Relaxed structures from a DFT study of Al(CH3)2F adsorbed on Al/Ir-terminated IrAl(110)

They can include metastable forms and reference structures, such as a clean host or a free molecule. Learned potentials proposed many of the starting structures, and made any amorphous part.

A slab (Al33C2FH6Ir32), relaxed in rev-vdW-DF2 with the first 32 atoms held:
74
Lattice="10.4141 0 0 -3.4714 9.8185 0 0 0 25" pbc="T T F"
Ir 0.868 1.227 6
Al 3.471 1.227 6
Ir 6.075 1.227 6
Al 8.678 1.227 6
Al 0 3.682 6
Ir 2.603 3.682 6
Al 5.207 3.682 6
Ir 7.81 3.682 6
Ir -0.868 6.136 6
Al 1.736 6.136 6
Ir 4.339 6.136 6
Al 6.943 6.136 6
Al -1.736 8.591 6
Ir 0.868 8.591 6
Al 3.471 8.591 6
Ir 6.075 8.591 6
Al 0 0 8.126
Ir 2.603 0 8.126
Al 5.207 0 8.126
Ir 7.81 0 8.126
Ir -0.868 2.455 8.126
Al 1.736 2.455 8.126
Ir 4.339 2.455 8.126
Al 6.943 2.455 8.126
Al -1.736 4.909 8.126
Ir 0.868 4.909 8.126
Al 3.471 4.909 8.126
Ir 6.075 4.909 8.126
Ir -2.603 7.364 8.126
Al 0 7.364 8.126
Ir 2.603 7.364 8.126
Al 5.207 7.364 8.126
Ir 0.866 1.226 10.197
Ir 6.082 1.222 10.189
Ir 2.595 3.695 10.211
Ir 7.81 3.682 10.193
Ir -0.859 6.129 10.197
Ir 4.294 6.158 10.237
Ir 0.903 8.563 10.219
Ir 6.068 8.595 10.196
Al 3.468 1.229 10.252
Al 8.686 1.239 10.263
Al -0.006 3.671 10.252
Al 5.202 3.69 10.276
Al 1.743 6.133 10.331
Al 6.942 6.142 10.255
Al -1.736 8.592 10.271
Al 3.475 8.592 10.301
Ir 2.607 0.02 12.264
Ir 7.841 0.045 12.267
Ir 4.335 2.432 12.257
Ir -0.858 2.476 12.274
Ir 0.855 4.908 12.33
Ir 6.1 4.931 12.26
Ir 7.795 7.362 12.27
Al -0.054 7.383 12.438
Al 0.022 0.013 12.518
Al 5.197 0.029 12.453
Al 1.741 2.474 12.534
Al 6.942 2.484 12.505
Ir 2.611 7.425 12.519
Al 5.219 7.362 12.459
Al -1.725 4.924 12.553
Al 3.562 4.831 12.716
Al 1.694 5.824 14.465
F 3.272 4.915 14.605
C 2.868 7.944 14.668
H 3.579 8.786 14.68
H 1.959 8.311 15.168
H 3.351 7.189 15.314
H -0.019 6.775 16.118
C 0.74 5.977 16.161
H 0.209 5.035 16.37
H 1.412 6.189 17.007

A slab (Al33C2FH6Ir32), relaxed in rev-vdW-DF2 with the first 32 atoms held:
74
Lattice="10.4141 0 0 -3.4714 9.8185 0 0 0 25" pbc="T T F"
Ir 0.868 1.227 6
Al 3.471 1.227 6
Ir 6.075 1.227 6
Al 8.678 1.227 6
Al 0 3.682 6
Ir 2.603 3.682 6
Al 5.207 3.682 6
Ir 7.81 3.682 6
Ir -0.868 6.136 6
Al 1.736 6.136 6
Ir 4.339 6.136 6
Al 6.943 6.136 6
Al -1.736 8.591 6
Ir 0.868 8.591 6
Al 3.471 8.591 6
Ir 6.075 8.591 6
Al 0 0 8.126
Ir 2.603 0 8.126
Al 5.207 0 8.126
Ir 7.81 0 8.126
Ir -0.868 2.455 8.126
Al 1.736 2.455 8.126
Ir 4.339 2.455 8.126
Al 6.943 2.455 8.126
Al -1.736 4.909 8.126
Ir 0.868 4.909 8.126
Al 3.471 4.909 8.126
Ir 6.075 4.909 8.126
Ir -2.603 7.364 8.126
Al 0 7.364 8.126
Ir 2.603 7.364 8.126
Al 5.207 7.364 8.126
Ir 0.883 1.219 10.185
Ir 6.081 1.225 10.198
Ir 2.615 3.67 10.184
Ir 7.763 3.708 10.236
Ir 4.381 6.104 10.219
Ir -0.908 6.173 10.236
Ir 0.872 8.586 10.197
Ir 6.121 8.561 10.221
Al 3.482 1.221 10.256
Al 8.679 1.224 10.257
Al 0.011 3.674 10.263
Al 5.207 3.662 10.306
Al 1.739 6.137 10.256
Al -1.717 8.598 10.305
Al 3.472 8.591 10.271
Al 6.945 6.135 10.354
Ir 2.66 0.029 12.284
Ir -0.843 2.411 12.261
Ir 4.332 2.393 12.286
Al -1.611 4.819 12.344
Ir 0.918 4.9 12.261
Ir 2.624 7.332 12.268
Ir 4.375 9.811 12.269
Al 0.039 0.026 12.418
Al 3.462 4.861 12.413
Al 5.174 7.388 12.383
Al 6.957 2.393 12.52
Ir 6.11 4.856 12.529
Ir -2.537 7.347 12.529
Al 0.066 7.371 12.518
Al 1.741 2.45 12.566
Al 1.784 9.784 12.562
Al 7.386 5.826 14.387
C 5.35 5.019 14.68
H 4.304 5.36 14.666
C 7.499 8.008 14.704
H 6.601 8.638 14.775
H -2.022 8.61 14.905
H 5.397 4.021 15.128
H 5.729 5.707 15.488
H 7.445 7.387 15.636
F 8.187 5.174 15.7
